Relaxed point defects in PdGe4O4 (F-43m)

Each is one defect in a periodic cell, named by the atoms that it adds and removes. Nearby atoms may have rearranged, and its site needn't be the most stable one. Unless it was free, the lattice is the bulk crystal's, which may come from another functional.

One interstitial H atom (Ge24HO24Pd6, charge +1), loosely relaxed in r2SCAN+rVV10:
55
Lattice="9.4873 4.7437 -4.7437 4.7437 -9.4873 -4.7437 -4.7437 -4.7437 -9.4873" pbc="T T T"
O 6.204 -3.285 -15.68
Pd 0.01 -14.222 -14.221
Pd 4.76 -9.476 -14.248
Pd 9.468 -4.726 -14.208
Ge 3.388 -10.823 -13.01
Ge 1.346 -12.891 -12.886
Ge 6.1 -8.135 -12.895
Ge 8.112 -6.073 -12.864
Ge 3.394 -1.354 -12.897
O 8.03 -8.01 -12.784
O 6.178 -6.205 -12.767
O 3.29 -3.287 -12.786
O 1.483 -10.933 -12.728
O 6.188 -8.063 -10.955
O -1.475 -6.183 -10.961
O 3.301 -1.452 -10.96
O 3.348 -10.874 -10.886
O 8.006 -6.207 -10.935
O 1.469 -3.282 -10.945
O 10.962 -3.303 -10.934
Ge 1.366 -1.349 -10.85
O 6.251 1.492 -10.925
Ge 1.218 -10.837 -10.827
Ge -1.345 -8.114 -10.828
Ge 8.142 -8.146 -10.838
Ge 6.066 -6.11 -10.823
Ge 3.411 -3.397 -10.846
H 3.912 -10.306 -10.322
Pd 4.739 -4.745 -9.49
Pd 9.499 -0.016 -9.47
Ge 3.386 -6.087 -8.155
Ge 1.34 -8.141 -8.12
O 3.279 -8.045 -8.051
Ge 6.087 -3.406 -8.137
Ge 8.121 -1.349 -8.139
O 1.441 -6.213 -8.009
O 10.946 -6.203 -8.041
O 8.032 -3.282 -8.036
O -1.441 -3.24 -7.994
O 6.191 -1.463 -8.031
O 3.3 -6.216 -6.211
O 6.213 -3.295 -6.194
O 8.03 -1.452 -6.206
Ge 3.415 -8.149 -6.105
Ge 1.367 -6.108 -6.072
Ge -1.331 -3.512 -6.093
Ge 8.145 -3.385 -6.103
Ge 6.084 -1.353 -6.088
Pd 4.74 -0.001 -4.748
Ge 1.355 -3.414 -3.379
Ge 3.383 -1.339 -3.418
Ge 6.092 1.342 -3.401
O 3.285 -3.285 -3.277
O 1.426 -1.475 -3.305
Ge 1.334 -1.345 -1.358

One interstitial H atom (Ge24HO24Pd6, charge -1), loosely relaxed in r2SCAN+rVV10:
55
Lattice="9.4873 4.7437 -4.7437 4.7437 -9.4873 -4.7437 -4.7437 -4.7437 -9.4873" pbc="T T T"
O 6.084 -3.135 -15.572
Pd 4.774 -9.622 -14.259
Pd 9.43 -4.659 -14.168
Ge 8.203 -6.23 -12.951
Ge 3.408 -10.989 -12.897
Ge 6.117 -8.279 -12.904
O 3.338 -3.323 -12.857
Ge 3.381 -1.365 -12.943
O 1.469 -10.921 -12.76
O 8.059 -8.181 -12.794
O 6.241 -6.341 -12.807
Ge 1.202 -12.842 -12.654
H 2.335 -8.756 -11.827
Ge 1.602 -9.926 -11.085
O 3.284 -10.919 -10.958
O 6.24 -8.148 -10.956
O 8.078 -6.33 -10.987
O 1.544 -3.418 -10.994
O 3.313 -1.534 -10.996
Ge 8.179 -8.265 -10.864
Ge 6.141 -6.206 -10.873
O -1.491 -6.126 -10.88
Ge 3.488 -3.461 -10.921
Ge 1.373 -1.473 -10.851
O 6.118 1.205 -10.851
O 10.878 -3.113 -10.839
Ge -1.475 -8.073 -10.679
Pd 4.785 -4.827 -9.542
Pd 14.149 -4.637 -9.444
Pd 9.425 0.072 -9.395
Ge 3.332 -6.069 -8.179
Ge 6.133 -3.499 -8.168
O 10.927 -6.309 -8.053
O 8.068 -3.364 -8.051
Ge 8.156 -1.41 -8.128
Ge 1.215 -8.065 -8.021
O 3.173 -7.987 -7.972
O 1.394 -6.115 -8.019
O 6.204 -1.567 -8.014
O -1.558 -3.364 -7.923
O 3.255 -6.069 -6.237
O 6.234 -3.432 -6.222
O 8.035 -1.577 -6.179
Ge 1.315 -5.906 -6.076
Ge 8.18 -3.52 -6.107
Ge 6.096 -1.495 -6.077
Ge 3.331 -8.014 -6.025
Ge -1.567 -3.353 -5.939
Pd 4.763 -0.116 -4.741
Ge 6.144 1.245 -3.444
Ge 1.246 -3.321 -3.283
Ge 3.379 -1.358 -3.328
O 1.438 -1.375 -3.236
O 3.194 -3.276 -3.15
Ge 1.311 -1.182 -1.3

One interstitial H atom (Ge24HO24Pd6, atomic moments summing to 0.7 μB), loosely relaxed in r2SCAN+rVV10:
55
Lattice="9.4873 4.7437 -4.7437 4.7437 -9.4873 -4.7437 -4.7437 -4.7437 -9.4873" pbc="T T T"
O 6.129 -3.229 -15.593
Pd 4.806 -9.589 -14.287
Pd -0.01 -14.13 -14.164
Pd 9.492 -4.794 -14.229
Ge 3.462 -10.956 -12.93
Ge 6.117 -8.252 -12.912
Ge 3.438 -1.385 -12.933
O 1.505 -10.774 -12.777
O 8.066 -8.084 -12.784
O 6.188 -6.299 -12.751
Ge 8.107 -6.159 -12.834
O 3.359 -3.337 -12.847
Ge 1.172 -12.714 -12.631
H 2.378 -8.531 -11.823
Ge 1.711 -9.761 -11.168
O 3.313 -10.786 -10.972
O 6.23 -8.17 -10.963
O 1.537 -3.386 -11.006
O 3.344 -1.54 -10.991
O -1.405 -6.289 -10.871
O 8.017 -6.299 -10.916
Ge 3.477 -3.469 -10.908
O 10.88 -3.246 -10.859
Ge 1.404 -1.444 -10.884
Ge 8.171 -8.254 -10.841
Ge -1.452 -8.216 -10.81
Ge 6.062 -6.243 -10.801
O 6.069 1.461 -10.811
Pd 4.726 -4.847 -9.498
Pd 9.373 0.058 -9.437
Ge 3.281 -6.105 -8.165
O 1.334 -6.293 -8.061
O 10.983 -6.291 -8.083
Ge 6.094 -3.518 -8.144
O 8.03 -3.357 -8.066
Ge 8.092 -1.406 -8.146
Ge 1.32 -8.223 -8.022
O 3.23 -8.046 -7.961
O 6.149 -1.583 -8.007
O -1.591 -3.291 -7.883
O 3.163 -6.119 -6.226
O 6.231 -3.434 -6.203
O 8.015 -1.564 -6.2
Ge 1.215 -6.024 -6.108
Ge 8.177 -3.502 -6.124
Ge 6.076 -1.499 -6.069
Ge 3.361 -8.045 -5.999
Ge -1.6 -3.241 -5.902
Pd 4.758 -0.11 -4.732
Ge 6.161 1.262 -3.457
Ge 1.232 -3.344 -3.329
Ge 3.406 -1.398 -3.333
O 3.197 -3.337 -3.237
O 1.466 -1.413 -3.19
Ge 1.391 -1.262 -1.245

One interstitial H atom (Ge24HO24Pd6, charge +1), loosely relaxed in HSE06:
55
Lattice="9.4873 4.7437 -4.7437 4.7437 -9.4873 -4.7437 -4.7437 -4.7437 -9.4873" pbc="T T T"
O 6.21 -3.279 -15.681
Pd 4.765 -9.474 -14.259
Pd 9.464 -4.725 -14.208
Ge 3.391 -10.821 -13.007
Ge 1.348 -12.888 -12.884
Ge 6.101 -8.132 -12.894
Ge 8.112 -6.076 -12.86
Ge 3.393 -1.352 -12.896
O 8.025 -8.008 -12.78
O 6.184 -6.208 -12.762
O 3.285 -3.28 -12.787
O 1.49 -10.932 -12.724
O 6.192 -8.06 -10.959
O -1.472 -6.185 -10.96
O 1.471 -3.283 -10.953
O 3.292 -1.456 -10.965
O 3.343 -10.876 -10.881
O 8.004 -6.209 -10.937
Ge 3.407 -3.396 -10.852
O 10.967 -3.299 -10.935
Ge 1.364 -1.356 -10.852
O 6.254 1.494 -10.927
Ge 1.22 -10.84 -10.826
Ge -1.345 -8.111 -10.831
Ge 8.14 -8.144 -10.84
Ge 6.069 -6.113 -10.822
H 3.9 -10.316 -10.323
Pd -4.732 -4.736 -9.484
Pd 4.735 -4.747 -9.489
Pd 9.506 -0.022 -9.468
Ge 3.383 -6.084 -8.151
Ge 1.339 -8.138 -8.117
Ge 6.086 -3.409 -8.14
Ge 8.118 -1.354 -8.139
O 3.273 -8.038 -8.044
O 1.443 -6.213 -8.005
O 10.949 -6.205 -8.038
O 8.026 -3.282 -8.037
O -1.442 -3.235 -7.992
O 6.193 -1.471 -8.028
O 3.294 -6.213 -6.213
O 6.214 -3.296 -6.202
O 8.023 -1.459 -6.212
Ge 3.416 -8.141 -6.104
Ge 1.367 -6.11 -6.073
Ge -1.333 -3.512 -6.095
Ge 8.141 -3.386 -6.109
Ge 6.083 -1.359 -6.09
Pd 4.742 -0.001 -4.75
Ge 1.357 -3.412 -3.375
Ge 3.386 -1.34 -3.412
Ge 6.093 1.343 -3.404
O 3.283 -3.281 -3.274
O 1.434 -1.477 -3.294
Ge 1.343 -1.344 -1.353

One interstitial H atom (Ge24HO24Pd6, atomic moments summing to 0.7 μB), relaxed in HSE06:
55
Lattice="9.4873 4.7437 -4.7437 4.7437 -9.4873 -4.7437 -4.7437 -4.7437 -9.4873" pbc="T T T"
O 6.136 -3.232 -15.597
Pd 4.804 -9.588 -14.289
Pd 0.004 -14.121 -14.163
Pd 9.495 -4.81 -14.232
Ge 3.452 -10.946 -12.925
Ge 6.119 -8.25 -12.911
Ge 3.44 -1.387 -12.932
O 1.498 -10.778 -12.764
O 8.063 -8.073 -12.78
Ge 8.104 -6.157 -12.826
O 3.355 -3.334 -12.843
O 6.194 -6.3 -12.745
Ge 1.171 -12.717 -12.621
H 2.389 -8.526 -11.833
Ge 1.71 -9.766 -11.167
O 3.303 -10.788 -10.969
O 6.231 -8.17 -10.968
O 1.539 -3.381 -11.009
O 3.339 -1.541 -10.996
O -1.413 -6.295 -10.877
O 8.011 -6.302 -10.917
Ge 3.473 -3.466 -10.91
O 10.882 -3.252 -10.867
Ge 1.405 -1.445 -10.885
Ge 8.166 -8.252 -10.841
Ge -1.453 -8.217 -10.814
Ge 6.061 -6.248 -10.799
O 6.076 1.453 -10.812
Pd 4.726 -4.847 -9.497
Pd 9.377 0.069 -9.449
Ge 3.279 -6.108 -8.16
Ge 8.092 -1.402 -8.151
O 1.338 -6.3 -8.051
O 10.99 -6.292 -8.079
Ge 6.098 -3.515 -8.143
O 8.028 -3.349 -8.067
Ge 1.323 -8.224 -8.022
O 3.226 -8.044 -7.958
O 6.155 -1.586 -8.004
O -1.594 -3.275 -7.881
O 3.157 -6.127 -6.227
O 6.238 -3.431 -6.208
O 8.013 -1.563 -6.21
Ge 1.214 -6.036 -6.104
Ge 8.179 -3.495 -6.132
Ge 6.081 -1.501 -6.072
Ge 3.358 -8.048 -6
Ge -1.603 -3.241 -5.902
Pd 4.763 -0.108 -4.733
Ge 6.163 1.266 -3.455
Ge 1.232 -3.343 -3.327
Ge 3.402 -1.401 -3.334
O 3.193 -3.336 -3.234
O 1.469 -1.417 -3.186
Ge 1.388 -1.27 -1.245

One interstitial H atom (Ge24HO24Pd6, charge -1), relaxed in HSE06:
55
Lattice="9.4873 4.7437 -4.7437 4.7437 -9.4873 -4.7437 -4.7437 -4.7437 -9.4873" pbc="T T T"
O 6.088 -3.133 -15.572
Pd 4.774 -9.626 -14.256
Pd 9.437 -4.671 -14.169
Ge 3.4 -10.984 -12.889
Ge 6.123 -8.279 -12.906
Ge 8.2 -6.228 -12.946
O 3.335 -3.322 -12.857
Ge 3.382 -1.369 -12.945
O 1.467 -10.927 -12.754
O 8.06 -8.173 -12.794
O 6.244 -6.345 -12.804
Ge 1.197 -12.842 -12.646
H 2.356 -8.756 -11.842
Ge 1.605 -9.932 -11.085
O 3.278 -10.926 -10.956
O 6.245 -8.15 -10.964
O 8.072 -6.335 -10.988
O 1.548 -3.414 -11
O 3.311 -1.538 -11.004
Ge 8.179 -8.264 -10.868
Ge 6.14 -6.213 -10.875
O -1.497 -6.128 -10.884
Ge 3.487 -3.461 -10.926
Ge 1.376 -1.476 -10.856
O 6.118 1.211 -10.851
O 10.877 -3.11 -10.842
Ge -1.475 -8.07 -10.679
Pd 4.786 -4.832 -9.544
Pd 9.425 0.08 -9.398
Ge 3.327 -6.066 -8.171
Ge 6.136 -3.5 -8.169
O 10.934 -6.312 -8.054
O 8.065 -3.358 -8.051
Ge 8.155 -1.409 -8.125
Ge 1.213 -8.057 -8.02
O 3.165 -7.978 -7.969
O 1.396 -6.111 -8.008
O 6.21 -1.573 -8.01
O -1.566 -3.353 -7.917
O 3.249 -6.072 -6.234
O 6.238 -3.433 -6.229
O 8.031 -1.582 -6.183
Ge 1.316 -5.907 -6.071
Ge 8.179 -3.519 -6.112
Ge 6.098 -1.502 -6.077
Ge 3.324 -8.011 -6.028
Ge -1.574 -3.354 -5.936
Pd 4.667 -9.37 -4.702
Pd 4.767 -0.118 -4.744
Ge 6.147 1.247 -3.444
Ge 1.245 -3.318 -3.276
Ge 3.376 -1.36 -3.326
O 1.441 -1.378 -3.231
O 3.188 -3.272 -3.145
Ge 1.311 -1.184 -1.3
